Relaxed crystal structures

ScGe3Te6 (P21/m), relaxed in r2SCAN+rVV10:
{"group": "P2_1/m", "cell": {"a": 12.846, "b": 3.995, "c": 12.284, "beta": 112.19}, "sites": [["Sc", "2e", 0.2076, 0.25, 0.0418], ["Ge", "2e", 0.361, 0.25, 0.4992], ["Ge", "2e", 0.6856, 0.25, 0.1951], ["Ge", "2e", 0.9083, 0.25, 0.7068], ["Te", "2e", 0.1409, 0.25, 0.4631], ["Te", "2e", 0.1693, 0.25, 0.7704], ["Te", "2e", 0.5652, 0.25, 0.332], ["Te", "2e", 0.619, 0.25, 0.9658], ["Te", "2e", 0.7267, 0.25, 0.7612], ["Te", "2e", 0.9798, 0.25, 0.0976]]}

Zr2GeAsTe2 (P-4m2), relaxed in r2SCAN+rVV10:
{"group": "P-4m2", "cell": {"a": 3.783, "c": 9.93}, "sites": [["Zr", "2g", 0, 0.5, 0.2102], ["Ge", "1a", 0, 0, 0], ["As", "1b", 0.5, 0.5, 0], ["Te", "2g", 0, 0.5, 0.6549]]}

InGe6Te8 (R-3), relaxed in r2SCAN+rVV10:
{"group": "R-3", "cell": {"a": 9.745, "c": 16.665}, "sites": [["In", "3a", 0, 0, 0], ["Ge", "18f", 0.011, 0.2466, 0.355], ["Te", "6c", 0, 0, 0.2716], ["Te", "18f", 0.0491, 0.7741, 0.0998]]}

PdGeTe4 (P2/m), relaxed in r2SCAN+rVV10:
{"group": "P2/m", "cell": {"a": 5.333, "b": 4.09, "c": 7.023, "beta": 90.07}, "sites": [["Pd", "1a", 0, 0, 0], ["Ge", "1f", 0, 0.5, 0.5], ["Te", "2m", 0.2886, 0, 0.6815], ["Te", "2n", 0.2742, 0.5, 0.1539]]}

GeSbTe3 (R3m), relaxed in r2SCAN+rVV10:
{"group": "R3m", "cell": {"a": 4.106, "c": 30.9}, "sites": [["Ge", "3a", 0, 0, 0], ["Sb", "3a", 0, 0, 0.2049], ["Te", "3a", 0, 0, 0.3815], ["Te", "3a", 0, 0, 0.6012], ["Te", "3a", 0, 0, 0.8127]]}

Ge2Te3 (R-3m), relaxed in r2SCAN+rVV10:
{"group": "R-3m", "cell": {"a": 3.971, "c": 30.277}, "sites": [["Ge", "6c", 0, 0, 0.3952], ["Te", "3a", 0, 0, 0], ["Te", "6c", 0, 0, 0.2194]]}

Ni3GeTe2 (P63/mmc), relaxed in r2SCAN+rVV10:
{"group": "P6_3/mmc", "cell": {"a": 3.902, "c": 16.48}, "sites": [["Ni", "2c", "1/3", "2/3", 0.25], ["Ni", "4e", 0, 0, 0.1689], ["Ge", "2d", "1/3", "2/3", 0.75], ["Te", "4f", "1/3", "2/3", 0.0942]]}

TiGeTe4 (Cmc21), relaxed in r2SCAN+rVV10:
{"group": "Cmc2_1", "cell": {"a": 3.906, "b": 16.006, "c": 10.859}, "sites": [["Ti", "4a", 0, 0.1544, 0], ["Ge", "4a", 0, 0.2696, 0.1838], ["Te", "4a", 0, 0.1206, 0.7272], ["Te", "4a", 0, 0.2254, 0.4241], ["Te", "4a", 0, 0.3952, 0.6853], ["Te", "4a", 0, 0.4754, 0.4659]]}

GeNb2Te4 (P21/c), relaxed in r2SCAN+rVV10:
{"group": "P2_1/c", "cell": {"a": 6.483, "b": 7.947, "c": 15.053, "beta": 107.4}, "sites": [["Ge", "4e", 0.25, 0.1253, 0.2495], ["Nb", "4e", 0.144, 0.715, 0.7499], ["Nb", "4e", 0.3558, 0.0344, 0.7503], ["Te", "4e", 0.0564, 0.011, 0.3813], ["Te", "4e", 0.1266, 0.5112, 0.3819], ["Te", "4e", 0.3733, 0.7387, 0.1185], ["Te", "4e", 0.4447, 0.241, 0.1182]]}
